Relaxed structures from a DFT study of interstitial H in amorphous In-Ga-Zn oxide (In:Ga:Zn = 5:1:6)

They can include metastable forms and reference structures, such as a clean host or a free molecule. Learned potentials proposed many of the starting structures, and made any amorphous part.

A periodic cell (Ga6HIn30O90Zn36, charge +1), relaxed in r2SCAN:
163
Lattice="12.7773 0 0 0 12.7773 0 0 0 12.7773" pbc="T T T"
In 1.972 4.606 0.059
Zn 5.13 8.666 0.092
O 12.518 4.005 0.167
O 7.63 0.166 0.26
Zn 1.074 11.663 0.415
Zn 4.254 12.046 0.376
In 1.088 8.434 0.619
Zn 9.052 11.588 0.612
In 8.365 5.161 0.661
O 4.336 4.104 0.832
O 7.739 7.077 0.755
O 9.239 9.719 0.798
Zn 5.108 2.35 1.118
O 10.241 1.756 1.32
Zn 11.628 0.127 1.443
O 10.444 5.568 1.373
O 2.576 12.559 1.368
O 6.872 2.3 1.723
O 12.542 10.923 1.733
In 11.041 9.413 1.795
In 1.995 1.887 1.861
In 11.335 3.399 1.851
O 5.53 8.801 1.979
O 5.396 11.974 2.023
Zn 6.898 0.408 2.092
O 2.025 4.192 2.153
O 12.749 1.649 2.257
O 10.035 12.073 2.269
In 6.418 6.927 2.405
O 1.92 8.923 2.434
Ga 3.796 4.746 2.518
O 7.475 5.013 2.584
O 4.414 6.428 2.608
O 12.283 7.638 2.691
O 3.901 1.849 2.764
Zn 3.738 8.322 2.797
Ga 11.162 6.21 3.01
Zn 5.947 10.35 3.079
Zn 1.129 10.686 3.093
Zn 9.725 1.128 3.258
Zn 7.485 3.151 3.274
In 3.69 12.372 3.305
O 11.981 4.601 3.379
O 7.981 0.252 3.736
O 10.236 9.512 3.736
O 9.396 3.077 3.766
O 4.075 10.342 3.84
Zn 9.056 11.237 3.776
Zn 1.024 4.294 3.881
O 1.571 12.425 4.058
Zn 0.068 1.106 4.161
O 3.92 4.219 4.279
Zn 8.365 5.436 4.315
O 9.911 6.606 4.277
O 7.209 7.145 4.326
Zn 8.729 8.392 4.3
O 7.449 10.133 4.255
In 0.919 7.816 4.398
Ga 4.484 2.44 4.57
O 1.37 2.507 4.555
O 3.116 7.695 4.666
O 4.921 0.518 4.79
O 0.619 9.945 4.829
O 11.059 1.04 4.886
O 6.343 2.781 4.917
O 1.347 5.765 5.122
In 7.02 0.791 5.469
In 11.327 9.767 5.544
In 10.085 3.106 5.747
In 3.453 5.8 5.683
In 3.694 9.422 5.671
O 9.576 11.159 5.812
O 12.11 7.872 5.888
Zn 10.738 6.531 6.098
In 1.216 11.654 6.05
O 8.393 4.664 6.152
Ga 1.963 2.325 6.259
O 3.786 2.349 6.351
O 11.272 4.681 6.422
O 5.509 5.659 6.377
In 6.793 7.243 6.408
O 8.57 8.412 6.389
In 7.615 10.348 6.409
Zn 6.595 3.953 6.471
O 3.146 11.2 6.521
Zn 4.389 12.627 6.511
In 10.474 0.026 6.73
O 8.546 1.551 6.671
Zn 0.321 5.213 6.691
O 5.501 8.898 6.733
O 6.426 12.028 6.824
O 12.092 11.267 6.945
O 1.315 0.769 7.058
O 2.566 8.318 7.259
O 1.091 3.502 7.365
O 10.834 2.035 7.527
O 3.251 5.159 7.685
Zn 8.891 5.304 7.967
O 10.228 6.743 8.023
Zn 4.518 2.38 8.248
O 4.386 0.403 8.398
O 6.021 3.595 8.411
Zn 5.041 5.322 8.353
In 12.507 2.458 8.516
O 0.715 6.124 8.455
O 7.464 6.713 8.523
In 4.282 8.517 8.481
O 7.989 10.112 8.5
Ga 1.327 7.889 8.562
In 8.929 8.247 8.636
Zn 12.61 10.461 8.719
Zn 5.78 11.823 8.682
In 8.988 1.809 8.786
O 9.823 12.686 8.834
In 2.277 0.287 8.923
O 1.619 11.076 9.035
O 8.918 3.852 9.222
In 2.041 4.42 9.203
Zn 11.737 6.541 9.222
O 12.473 8.515 9.223
O 4.632 10.337 9.373
O 2.976 2.407 9.493
O 4.859 6.837 9.525
O 0.356 0.94 9.802
O 2.538 8.321 9.954
In 9.025 11.078 10.032
O 0.206 3.762 10.071
O 11.292 10.766 10.093
Zn 7.134 3.75 10.185
Zn 6.612 6.888 10.395
O 6.848 11.863 10.383
O 7.596 1.823 10.597
O 9.403 8.909 10.623
In 11.459 12.735 10.632
Zn 10.268 4.093 10.693
In 2.789 10.364 10.659
O 10.755 2.096 10.824
O 10.881 5.9 10.808
Zn 5.934 10.2 10.845
Zn 3.281 6.869 10.918
O 3.002 4.946 11.029
Zn 11.395 9.049 10.994
O 2.718 12.647 11.088
Zn 3.435 1.835 11.286
H 1.797 0.01 11.365
O 6.662 5.168 11.376
O 6.633 8.552 11.433
Ga 6.608 0.522 11.523
In 0.079 2.342 11.646
O 9.668 12.346 11.662
O 4.423 10.414 12.146
O 1.422 10.074 12.191
O 4.984 1.092 12.251
In 9.139 1.672 12.326
O 9.107 3.753 12.252
Zn 5.016 5.36 12.318
Zn 8.377 8.517 12.366
O 12.607 0.299 12.452
O 2.057 2.448 12.553
In 11.817 6.098 12.607
O 4.164 7.06 12.584
O 1.098 6.498 12.7
O 11.778 8.325 12.759

A periodic cell (Ga6HIn30O90Zn36, charge +1), relaxed in HSE06:
163
Lattice="12.7773 0 0 0 12.7773 0 0 0 12.7773" pbc="T T T"
O 12.539 4.006 0.142
In 1.975 4.604 0.052
Zn 5.14 8.66 0.093
O 7.654 0.193 0.263
Zn 1.071 11.663 0.411
Zn 4.266 12.034 0.387
In 1.11 8.439 0.596
Zn 9.077 11.591 0.606
In 8.43 5.159 0.733
O 4.335 4.097 0.829
O 7.74 7.047 0.759
O 9.276 9.718 0.792
Zn 5.109 2.343 1.11
O 10.251 1.807 1.335
Zn 11.631 0.137 1.445
O 10.482 5.575 1.364
O 2.584 12.551 1.375
O 12.541 10.92 1.735
In 2.011 1.873 1.839
O 6.846 2.291 1.765
In 11.42 3.391 1.827
In 11.063 9.399 1.798
O 5.533 8.78 1.987
O 5.402 11.97 2.035
Zn 6.909 0.402 2.106
O 2.03 4.181 2.139
O 0.001 1.646 2.251
O 10.03 12.113 2.263
In 6.428 6.918 2.414
O 1.927 8.913 2.407
Ga 3.795 4.735 2.513
O 7.496 5.015 2.609
O 4.435 6.406 2.596
O 12.28 7.636 2.718
O 3.887 1.842 2.77
Zn 3.731 8.289 2.789
Ga 11.172 6.201 3.018
Zn 5.938 10.332 3.091
Zn 1.141 10.668 3.086
Zn 9.725 1.156 3.281
Zn 7.469 3.15 3.301
In 3.698 12.369 3.308
O 11.99 4.592 3.362
O 10.251 9.528 3.73
O 7.983 0.256 3.76
O 9.361 3.072 3.834
O 4.069 10.341 3.845
Zn 9.073 11.251 3.774
Zn 1.036 4.289 3.878
O 1.58 12.412 4.06
Zn 0.078 1.106 4.16
O 3.91 4.217 4.273
Zn 8.372 5.45 4.344
O 9.916 6.613 4.269
O 7.21 7.153 4.328
Zn 8.734 8.407 4.31
O 7.464 10.145 4.258
In 0.905 7.805 4.412
Ga 4.469 2.434 4.574
O 1.361 2.509 4.572
O 3.092 7.677 4.662
O 4.912 0.515 4.795
O 0.632 9.932 4.823
O 11.073 1.028 4.898
O 6.32 2.774 4.939
O 1.338 5.759 5.127
In 7.015 0.801 5.476
In 11.347 9.782 5.524
In 3.438 5.784 5.682
In 3.673 9.401 5.653
In 10.063 3.12 5.781
O 9.606 11.165 5.814
O 12.095 7.89 5.883
In 1.225 11.647 6.037
Zn 10.729 6.545 6.105
O 8.378 4.673 6.174
Ga 1.953 2.314 6.266
O 3.768 2.355 6.342
O 11.26 4.692 6.409
O 5.489 5.685 6.369
In 6.764 7.272 6.399
O 8.538 8.425 6.39
In 7.657 10.378 6.398
Zn 6.573 3.974 6.472
O 3.136 11.168 6.509
Zn 4.394 12.581 6.503
In 10.491 0.032 6.73
O 8.536 1.546 6.688
Zn 0.315 5.195 6.7
O 5.454 8.887 6.724
O 6.439 12.025 6.817
O 12.11 11.267 6.93
O 1.331 0.748 7.054
O 2.541 8.32 7.261
O 1.071 3.478 7.372
O 10.83 2.041 7.529
O 3.229 5.134 7.671
Zn 8.863 5.322 7.986
O 10.205 6.761 8.031
Zn 4.502 2.372 8.229
Zn 5.017 5.329 8.342
O 4.379 0.391 8.379
O 5.997 3.599 8.399
In 12.499 2.44 8.52
O 0.706 6.12 8.462
O 7.45 6.745 8.509
In 4.25 8.539 8.465
O 8.03 10.139 8.48
Ga 1.32 7.88 8.572
In 8.91 8.261 8.63
Zn 12.621 10.471 8.722
Zn 5.782 11.825 8.685
In 8.978 1.807 8.779
O 9.838 12.704 8.831
In 2.279 0.283 8.917
O 1.632 11.082 9.047
O 8.919 3.842 9.219
In 2.027 4.404 9.194
Zn 11.722 6.552 9.217
O 12.473 8.52 9.225
O 4.636 10.33 9.375
O 2.973 2.392 9.489
O 4.838 6.864 9.487
O 0.343 0.929 9.795
O 2.53 8.328 9.954
In 9.048 11.089 10.017
O 0.209 3.734 10.056
O 11.304 10.789 10.097
Zn 7.123 3.738 10.175
Zn 6.582 6.899 10.38
O 6.856 11.859 10.387
O 7.61 1.814 10.585
O 9.401 8.926 10.605
In 11.454 12.747 10.647
Zn 10.233 4.099 10.715
In 2.795 10.363 10.657
O 10.906 5.887 10.821
Zn 5.931 10.2 10.847
O 10.767 2.102 10.874
Zn 3.3 6.865 10.895
O 2.951 4.955 11.012
Zn 11.388 9.06 10.99
O 2.706 12.647 11.08
H 1.782 0.01 11.334
Zn 3.434 1.813 11.284
O 6.6 5.17 11.305
O 6.643 8.557 11.439
Ga 6.633 0.521 11.523
In 0.092 2.34 11.632
O 9.663 12.351 11.65
O 4.423 10.41 12.142
O 5.001 1.08 12.242
O 1.442 10.077 12.191
In 9.152 1.685 12.343
O 9.036 3.76 12.252
Zn 5.026 5.362 12.333
Zn 8.381 8.514 12.377
O 12.607 0.307 12.451
O 2.058 2.446 12.549
In 11.841 6.11 12.601
O 4.167 7.061 12.567
O 1.101 6.492 12.749
O 11.802 8.329 12.76

A periodic cell (Ga6HIn30O90Zn36, charge -1), relaxed in r2SCAN:
163
Lattice="12.7773 0 0 0 12.7773 0 0 0 12.7773" pbc="T T T"
O 12.535 4.044 0.096
In 1.958 4.635 0.097
O 1.149 6.601 0.083
Zn 5.207 8.514 0.079
O 7.64 0.146 0.318
Zn 4.221 11.962 0.344
In 8.381 5.294 0.553
In 1.008 8.618 0.667
Zn 9.072 11.616 0.661
O 9.236 9.754 0.807
O 4.325 4.07 0.867
O 7.811 7.216 0.898
Zn 5.042 2.296 1.108
O 10.46 5.725 1.324
O 10.228 1.661 1.402
O 2.569 12.538 1.378
Zn 11.716 0.045 1.474
O 12.595 10.878 1.62
O 6.8 2.246 1.74
In 11.183 3.466 1.653
In 11.014 9.498 1.831
In 1.967 1.869 1.863
O 5.479 8.755 1.984
O 5.378 11.919 2.019
Zn 6.858 0.369 2.13
O 12.732 1.642 2.247
O 2.01 4.177 2.172
O 10.106 11.986 2.319
In 6.371 6.874 2.4
Ga 3.784 4.728 2.529
O 7.475 5.003 2.505
O 1.915 8.973 2.481
O 4.36 6.421 2.711
O 12.268 7.698 2.72
O 3.863 1.809 2.793
Zn 3.713 8.345 2.849
Ga 11.167 6.245 2.982
Zn 1.096 10.783 3.047
Zn 5.935 10.307 3.064
Zn 7.436 3.16 3.227
O 11.921 4.579 3.243
Zn 9.734 1.138 3.282
In 3.685 12.345 3.309
O 7.997 0.245 3.747
O 9.313 3.126 3.809
Zn 0.93 4.294 3.848
O 10.202 9.498 3.772
Zn 9.032 11.226 3.8
O 4.095 10.324 3.881
Zn 0.019 1.15 4.147
O 1.557 12.469 4.083
O 3.91 4.184 4.294
Zn 8.404 5.375 4.253
O 9.915 6.589 4.27
O 7.211 7.089 4.317
Zn 8.709 8.354 4.281
O 7.427 10.107 4.257
In 0.901 7.878 4.39
Ga 4.486 2.408 4.565
O 1.32 2.533 4.575
O 3.083 7.736 4.725
O 4.958 0.491 4.775
O 0.564 10.011 4.809
O 11.019 1.069 4.91
O 6.337 2.771 4.909
O 1.318 5.782 5.069
In 7.03 0.789 5.489
In 11.299 9.791 5.559
In 3.432 5.802 5.653
In 3.711 9.446 5.737
In 10.045 3.124 5.771
O 9.53 11.171 5.832
O 12.095 7.899 5.904
Zn 10.72 6.541 6.098
In 1.188 11.687 6.077
O 8.379 4.705 6.182
Ga 1.963 2.312 6.252
O 3.783 2.249 6.352
O 11.288 4.69 6.35
O 5.486 5.656 6.364
In 6.824 7.196 6.395
O 8.579 8.404 6.384
In 7.571 10.32 6.414
Zn 6.593 3.941 6.454
O 3.138 11.26 6.473
Zn 4.358 12.712 6.532
O 8.528 1.569 6.717
Zn 0.323 5.238 6.665
In 10.396 0.05 6.753
O 5.536 8.875 6.75
O 6.418 12.025 6.84
O 12.049 11.302 6.954
O 1.278 0.801 7.127
O 1.1 3.528 7.322
O 2.624 8.327 7.329
O 10.808 2.062 7.548
O 3.23 5.149 7.665
Zn 8.843 5.29 8.041
O 10.22 6.716 8.031
Zn 4.472 2.361 8.325
O 6.001 3.549 8.344
Zn 5.023 5.275 8.328
O 4.367 0.386 8.443
In 12.575 2.36 8.418
O 0.716 6.143 8.435
O 7.458 6.729 8.518
In 4.36 8.44 8.532
O 7.986 10.102 8.5
Ga 1.377 7.89 8.626
In 8.932 8.243 8.637
Zn 12.605 10.463 8.714
Zn 5.765 11.819 8.696
O 9.768 12.696 8.848
In 9.034 1.862 8.894
O 1.639 11.005 8.934
In 2.249 0.232 9.067
In 1.992 4.413 9.186
Zn 11.743 6.543 9.218
O 8.827 3.883 9.342
O 12.508 8.513 9.256
O 4.671 10.294 9.37
O 2.905 2.37 9.525
O 4.923 6.745 9.561
O 0.3 0.899 9.794
O 0.134 3.712 9.977
O 2.614 8.274 10.011
In 8.996 11.07 10.043
O 11.274 10.781 10.062
Zn 6.919 3.695 10.27
O 6.834 11.867 10.411
Zn 6.671 6.858 10.46
O 9.42 8.91 10.617
In 2.816 10.37 10.633
In 11.409 12.744 10.642
O 7.628 1.83 10.729
O 10.665 2.08 10.789
Zn 10.243 4.108 10.773
O 10.912 5.908 10.82
Zn 5.919 10.209 10.895
H 5.272 3.601 10.997
O 2.799 5.007 11.012
Zn 3.362 6.85 11.024
Zn 11.415 9.089 10.996
O 2.707 12.509 11.155
Zn 3.369 1.645 11.325
O 6.689 8.57 11.415
O 7.115 5.278 11.518
Ga 6.61 0.507 11.586
In 0.11 2.35 11.584
O 9.641 12.317 11.674
Zn 5.136 4.964 12.082
O 1.363 10.114 12.093
O 4.418 10.266 12.192
O 4.972 0.989 12.314
O 12.521 0.381 12.445
In 9.145 1.661 12.383
Zn 8.405 8.545 12.381
O 4.521 6.769 12.51
O 2.047 2.449 12.563
O 9.464 3.735 12.586
In 11.882 6.184 12.599
Zn 1.288 11.95 12.708
O 11.747 8.376 12.758

A periodic cell (Ga6HIn30O90Zn36, charge -1), relaxed in HSE06:
163
Lattice="12.7773 0 0 0 12.7773 0 0 0 12.7773" pbc="T T T"
O 12.54 4.037 0.075
In 1.946 4.628 0.09
O 1.137 6.587 0.112
Zn 5.218 8.517 0.085
O 7.666 0.169 0.32
Zn 4.245 11.959 0.362
In 8.382 5.293 0.561
In 1.022 8.608 0.647
Zn 9.105 11.626 0.659
O 9.276 9.76 0.807
O 4.329 4.062 0.875
O 7.815 7.206 0.905
Zn 5.038 2.286 1.112
O 10.472 5.719 1.306
O 10.237 1.702 1.4
O 2.586 12.541 1.381
Zn 11.731 0.038 1.48
In 11.22 3.47 1.629
O 12.571 10.87 1.644
In 1.975 1.86 1.849
O 6.776 2.238 1.774
In 11.033 9.465 1.837
O 5.482 8.742 1.995
O 5.386 11.921 2.041
Zn 6.876 0.366 2.14
O 12.754 1.635 2.243
O 2.013 4.174 2.157
O 10.092 12.041 2.325
In 6.383 6.873 2.414
Ga 3.781 4.725 2.525
O 7.484 5.007 2.508
O 1.908 8.944 2.463
O 4.379 6.409 2.686
O 12.252 7.689 2.732
O 3.844 1.806 2.807
Zn 3.705 8.317 2.844
Ga 11.158 6.233 2.974
Zn 1.105 10.76 3.04
Zn 5.922 10.295 3.084
Zn 7.423 3.166 3.241
O 11.92 4.573 3.22
Zn 9.731 1.161 3.289
In 3.691 12.347 3.315
O 7.994 0.252 3.775
Zn 0.93 4.289 3.837
O 10.212 9.512 3.769
Zn 9.045 11.238 3.802
O 9.286 3.121 3.857
O 4.078 10.322 3.885
Zn 0.022 1.158 4.145
O 1.565 12.455 4.079
O 3.902 4.191 4.29
Zn 8.403 5.383 4.269
O 9.911 6.594 4.256
O 7.207 7.091 4.325
Zn 8.71 8.366 4.297
O 7.436 10.116 4.265
In 0.888 7.864 4.389
Ga 4.469 2.409 4.574
O 1.306 2.538 4.593
O 3.063 7.714 4.724
O 4.944 0.493 4.787
O 0.582 9.995 4.805
O 11.024 1.069 4.922
O 6.316 2.769 4.927
O 1.305 5.774 5.07
In 7.023 0.804 5.497
In 11.324 9.803 5.537
In 3.41 5.786 5.658
In 3.689 9.423 5.723
In 10.028 3.128 5.794
O 9.557 11.171 5.837
O 12.08 7.91 5.885
Zn 10.71 6.551 6.094
In 1.196 11.686 6.057
O 8.366 4.707 6.194
Ga 1.95 2.305 6.262
O 3.764 2.266 6.347
O 11.27 4.697 6.338
O 5.465 5.677 6.364
In 6.791 7.219 6.393
O 8.54 8.411 6.39
In 7.604 10.345 6.407
Zn 6.574 3.959 6.458
O 3.125 11.227 6.467
Zn 4.36 12.665 6.528
In 10.406 0.054 6.747
O 8.523 1.565 6.732
Zn 0.312 5.218 6.671
O 5.495 8.866 6.747
O 6.43 12.025 6.834
O 12.069 11.3 6.934
O 1.29 0.782 7.124
O 1.075 3.506 7.333
O 2.613 8.322 7.334
O 10.809 2.061 7.547
O 3.208 5.127 7.659
Zn 8.825 5.306 8.046
O 10.199 6.74 8.03
Zn 4.458 2.356 8.305
O 5.983 3.56 8.347
Zn 4.999 5.281 8.321
O 4.362 0.378 8.426
In 12.567 2.339 8.427
O 0.709 6.139 8.438
O 7.447 6.747 8.518
In 4.338 8.458 8.524
O 8.015 10.123 8.485
Ga 1.377 7.88 8.635
In 8.907 8.251 8.634
Zn 12.62 10.474 8.711
Zn 5.769 11.823 8.701
O 9.78 12.707 8.839
In 9.037 1.859 8.885
O 1.653 11.009 8.959
In 2.251 0.229 9.066
In 1.974 4.397 9.182
Zn 11.731 6.565 9.204
O 8.84 3.873 9.329
O 12.515 8.519 9.251
O 4.678 10.289 9.375
O 2.902 2.359 9.521
O 4.913 6.765 9.537
O 0.296 0.884 9.789
O 0.136 3.681 9.972
O 2.611 8.28 10.012
In 9.019 11.08 10.025
O 11.288 10.798 10.06
Zn 6.922 3.691 10.271
O 6.846 11.87 10.415
Zn 6.643 6.865 10.473
O 9.42 8.927 10.597
In 2.827 10.371 10.639
O 7.646 1.827 10.725
In 11.413 12.748 10.654
O 10.682 2.074 10.809
Zn 10.235 4.113 10.772
O 10.94 5.903 10.819
Zn 5.925 10.213 10.896
H 5.254 3.601 10.997
O 2.743 5.013 11.003
Zn 3.371 6.83 10.994
Zn 11.408 9.095 10.985
O 2.712 12.512 11.144
Zn 3.381 1.643 11.322
O 6.705 8.58 11.425
O 7.114 5.279 11.524
Ga 6.636 0.509 11.589
In 0.12 2.34 11.577
O 9.642 12.317 11.66
Zn 5.158 4.97 12.116
O 1.402 10.117 12.116
O 4.43 10.272 12.191
O 4.992 0.979 12.31
O 12.531 0.38 12.441
In 9.166 1.669 12.38
Zn 8.411 8.556 12.397
O 4.531 6.781 12.478
O 2.047 2.446 12.562
O 9.437 3.743 12.569
In 11.887 6.189 12.592
O 11.769 8.375 12.749
Zn 1.319 11.968 12.686

A periodic cell (Ga6HIn30O90Zn36, charge +1), relaxed in r2SCAN:
163
Lattice="12.7773 0 0 0 12.7773 0 0 0 12.7773" pbc="T T T"
In 2.008 4.605 0.052
Zn 5.096 8.641 0.102
O 12.555 4.027 0.211
O 7.64 0.177 0.289
Zn 1.079 11.755 0.259
Zn 4.269 12.019 0.371
In 1.2 8.491 0.471
Zn 9.079 11.606 0.616
O 9.325 9.738 0.74
O 4.314 4.097 0.839
In 8.413 5.184 0.752
O 7.79 7.1 0.826
Zn 5.1 2.342 1.108
O 2.578 12.563 1.314
Zn 11.652 0.126 1.448
O 10.235 1.814 1.364
O 10.488 5.55 1.414
O 6.853 2.304 1.747
O 12.579 10.952 1.666
In 2.009 1.867 1.819
In 11.117 9.404 1.768
In 11.412 3.392 1.894
O 5.516 8.77 1.983
O 5.392 11.966 2.032
Zn 6.886 0.409 2.099
O 2.017 4.168 2.159
O 12.775 1.636 2.284
O 1.936 8.942 2.338
O 10.059 12.105 2.267
In 6.413 6.915 2.432
Ga 3.791 4.711 2.54
O 7.468 5.009 2.625
O 4.418 6.39 2.653
O 12.299 7.607 2.728
O 3.888 1.833 2.781
Zn 3.713 8.293 2.766
Zn 1.147 10.687 3.04
Ga 11.193 6.184 3.066
Zn 5.94 10.335 3.056
Zn 9.727 1.159 3.279
Zn 7.441 3.145 3.305
In 3.684 12.372 3.313
O 11.984 4.565 3.472
O 7.991 0.25 3.722
O 10.266 9.494 3.697
Zn 9.082 11.232 3.726
O 9.346 3.106 3.832
O 4.073 10.335 3.82
Zn 1.057 4.257 3.913
O 1.586 12.391 4.07
Zn 0.102 1.08 4.196
O 7.493 10.092 4.164
O 3.877 4.182 4.31
Zn 8.394 5.4 4.338
O 7.253 7.133 4.334
Zn 8.785 8.349 4.265
O 9.95 6.561 4.35
In 0.918 7.803 4.407
Ga 4.442 2.406 4.615
O 1.378 2.494 4.63
O 3.101 7.696 4.643
O 4.89 0.502 4.832
O 0.64 9.927 4.793
O 11.066 1.07 4.904
O 6.303 2.778 4.938
O 1.356 5.756 5.134
In 6.998 0.78 5.435
In 11.341 9.762 5.508
In 3.725 9.413 5.643
In 3.466 5.807 5.675
In 10.078 3.123 5.78
O 9.594 11.171 5.762
O 12.117 7.87 5.914
In 1.267 11.575 6.085
O 8.4 4.674 6.196
Zn 10.772 6.508 6.181
Ga 1.939 2.3 6.343
In 7.662 10.324 6.295
O 3.778 2.253 6.426
O 5.514 5.657 6.365
In 6.814 7.23 6.398
O 8.604 8.414 6.392
Zn 6.601 3.941 6.486
O 11.305 4.639 6.61
O 3.216 11.172 6.56
Zn 4.425 12.61 6.613
In 10.478 0.028 6.733
O 8.478 1.54 6.675
Zn 0.382 5.234 6.719
O 5.513 8.87 6.697
O 6.436 11.954 6.71
O 12.074 11.254 6.907
O 1.358 0.688 7.02
O 2.556 8.307 7.238
O 1.056 3.477 7.439
O 10.743 2.041 7.546
O 3.262 5.1 7.66
Zn 8.864 5.325 8.017
O 10.211 6.757 8.078
Zn 4.519 2.434 8.283
Zn 5.045 5.337 8.349
O 6.038 3.622 8.422
O 4.875 0.427 8.525
O 0.728 6.143 8.482
O 7.444 6.753 8.518
In 4.279 8.527 8.451
O 7.924 10.192 8.459
In 12.223 2.839 8.587
Ga 1.32 7.92 8.569
In 8.898 8.29 8.621
Zn 6.161 11.544 8.605
Zn 12.505 10.43 8.691
In 8.863 1.797 8.767
O 9.775 12.695 8.836
O 1.505 11.07 8.91
In 1.9 0.358 9.008
O 8.892 3.849 9.239
In 2.08 4.396 9.217
O 12.448 8.508 9.248
H 4.325 0.143 9.296
Zn 11.737 6.549 9.268
O 4.727 10.326 9.32
O 2.962 2.363 9.457
O 4.831 6.851 9.508
O 0.126 1.146 9.723
O 2.546 8.386 9.937
O 11.266 10.803 10.117
In 9.022 11.081 10.067
Zn 7.119 3.751 10.246
O 0.229 3.899 10.161
Zn 6.582 6.906 10.389
In 2.81 10.49 10.543
O 6.918 11.796 10.473
In 11.392 0.026 10.612
O 7.562 1.81 10.598
O 9.378 8.94 10.596
O 3.098 12.602 10.623
Zn 10.158 4.151 10.76
O 10.717 2.198 10.893
O 10.857 5.922 10.864
Zn 3.261 6.91 10.9
Zn 5.892 10.191 10.902
O 3.047 4.964 11.022
Zn 11.382 9.076 11.009
Zn 3.369 1.647 11.28
O 6.594 5.201 11.347
Ga 6.608 0.498 11.542
O 6.628 8.536 11.467
In 0.052 2.379 11.658
O 9.653 12.404 11.674
O 1.414 10.154 12.06
O 8.941 3.774 12.246
O 4.39 10.378 12.16
O 4.996 1.064 12.296
Zn 4.955 5.345 12.281
O 12.55 0.356 12.43
In 9.116 1.703 12.377
Zn 8.363 8.532 12.393
O 2.055 2.438 12.516
In 11.861 6.111 12.636
O 4.101 7.056 12.599
O 1.139 6.508 12.669
O 11.841 8.333 12.746

A periodic cell (Ga6HIn30O90Zn36, charge +1), relaxed in HSE06:
163
Lattice="12.7773 0 0 0 12.7773 0 0 0 12.7773" pbc="T T T"
In 1.988 4.604 0.02
O 12.565 4.032 0.146
Zn 5.097 8.65 0.09
O 7.665 0.189 0.305
Zn 1.09 11.762 0.257
In 1.24 8.508 0.4
Zn 4.307 12.014 0.397
Zn 9.098 11.59 0.598
O 9.369 9.723 0.735
O 4.32 4.072 0.821
In 8.489 5.194 0.802
O 7.805 7.079 0.822
Zn 5.138 2.332 1.11
O 2.605 12.564 1.304
O 10.249 1.868 1.432
O 10.538 5.579 1.422
Zn 11.661 0.126 1.454
O 12.588 10.969 1.674
In 2.05 1.855 1.759
O 6.881 2.293 1.766
In 11.151 9.41 1.772
In 11.537 3.376 1.854
O 5.53 8.761 1.974
Zn 6.947 0.408 2.148
O 2.011 4.154 2.11
O 5.429 11.98 2.062
O 1.994 8.97 2.233
O 10.039 12.124 2.245
O 0.055 1.617 2.251
In 6.435 6.92 2.418
Ga 3.778 4.709 2.502
O 7.516 5.019 2.64
O 4.454 6.369 2.578
Zn 3.712 8.246 2.721
O 3.89 1.83 2.778
O 12.326 7.602 2.782
Zn 1.197 10.639 3.016
Ga 11.225 6.172 3.09
Zn 5.956 10.315 3.066
Zn 7.442 3.16 3.32
In 3.72 12.374 3.323
Zn 9.787 1.167 3.362
O 12.011 4.543 3.45
O 10.297 9.495 3.696
O 8.02 0.273 3.814
O 4.101 10.333 3.827
Zn 9.136 11.259 3.755
Zn 1.09 4.224 3.908
O 9.302 3.047 3.995
O 1.652 12.327 4.066
Zn 0.165 1.009 4.16
O 7.533 10.119 4.171
O 3.807 4.201 4.269
Zn 8.37 5.476 4.349
O 7.24 7.175 4.318
Zn 8.787 8.38 4.285
O 9.981 6.55 4.374
In 0.911 7.753 4.462
Ga 4.411 2.438 4.611
O 1.386 2.456 4.614
O 3.082 7.642 4.608
O 0.674 9.877 4.776
O 4.864 0.523 4.873
O 11.16 0.804 4.854
O 6.247 2.826 4.891
O 1.339 5.723 5.15
In 6.969 0.864 5.46
In 11.39 9.736 5.483
In 3.74 9.342 5.597
In 3.46 5.764 5.687
O 9.657 11.137 5.806
In 9.864 3.266 5.931
O 12.113 7.851 5.944
In 1.334 11.522 6.066
O 8.346 4.862 6.245
Zn 10.734 6.52 6.237
Ga 1.933 2.276 6.327
In 7.708 10.347 6.29
O 3.757 2.36 6.409
O 5.496 5.626 6.372
In 6.798 7.19 6.399
O 8.561 8.409 6.401
Zn 6.674 3.815 6.582
O 3.252 11.073 6.559
Zn 4.464 12.502 6.603
Zn 0.373 5.229 6.738
O 5.485 8.817 6.681
O 6.513 11.99 6.708
In 10.673 12.715 6.735
O 8.039 2.03 6.836
O 11.267 4.615 6.758
O 12.163 11.181 6.903
O 1.418 0.638 6.985
O 2.531 8.287 7.226
O 10.634 1.977 7.437
O 1.01 3.434 7.405
O 3.195 5.119 7.667
Zn 8.82 5.379 8.131
O 10.185 6.801 8.119
Zn 4.485 2.418 8.264
Zn 4.992 5.336 8.332
In 4.252 8.545 8.423
O 7.917 10.211 8.449
O 4.848 0.409 8.481
In 12.112 2.864 8.466
O 5.971 3.64 8.496
O 0.698 6.138 8.494
O 7.427 6.794 8.547
Ga 1.323 7.896 8.579
In 8.861 8.32 8.624
Zn 6.173 11.555 8.606
Zn 12.554 10.409 8.727
O 9.716 12.697 8.75
In 8.785 1.778 8.78
O 1.531 11.088 8.911
In 1.845 0.379 9.006
H 4.288 0.126 9.241
In 2.017 4.359 9.193
O 8.914 3.838 9.26
Zn 11.718 6.561 9.294
O 12.466 8.502 9.283
O 4.743 10.318 9.307
O 2.918 2.355 9.44
O 4.815 6.877 9.471
O 0.025 1.147 9.613
O 2.549 8.399 9.926
In 9.026 11.104 10.035
O 0.13 3.863 10.065
O 11.261 10.841 10.087
Zn 7.088 3.746 10.251
Zn 6.543 6.915 10.395
In 2.833 10.512 10.523
O 6.928 11.806 10.475
In 11.377 0.039 10.635
O 7.568 1.814 10.619
O 9.373 8.981 10.577
O 3.097 12.618 10.569
Zn 10.148 4.143 10.801
Zn 3.283 6.89 10.85
O 10.857 5.922 10.9
Zn 5.901 10.193 10.889
O 10.702 2.178 10.967
O 2.951 4.969 10.982
Zn 11.363 9.108 11.009
Zn 3.381 1.635 11.263
O 6.562 5.208 11.33
O 6.638 8.548 11.477
Ga 6.635 0.498 11.559
In 0.046 2.387 11.583
O 9.633 12.403 11.648
O 1.429 10.182 12.025
O 4.403 10.395 12.147
O 5.013 1.055 12.292
O 8.922 3.776 12.286
Zn 4.974 5.366 12.329
O 12.559 0.37 12.403
In 9.127 1.717 12.443
Zn 8.37 8.535 12.4
O 2.037 2.435 12.469
In 11.872 6.148 12.643
O 4.097 7.069 12.56
O 1.132 6.513 12.707
O 11.87 8.363 12.75
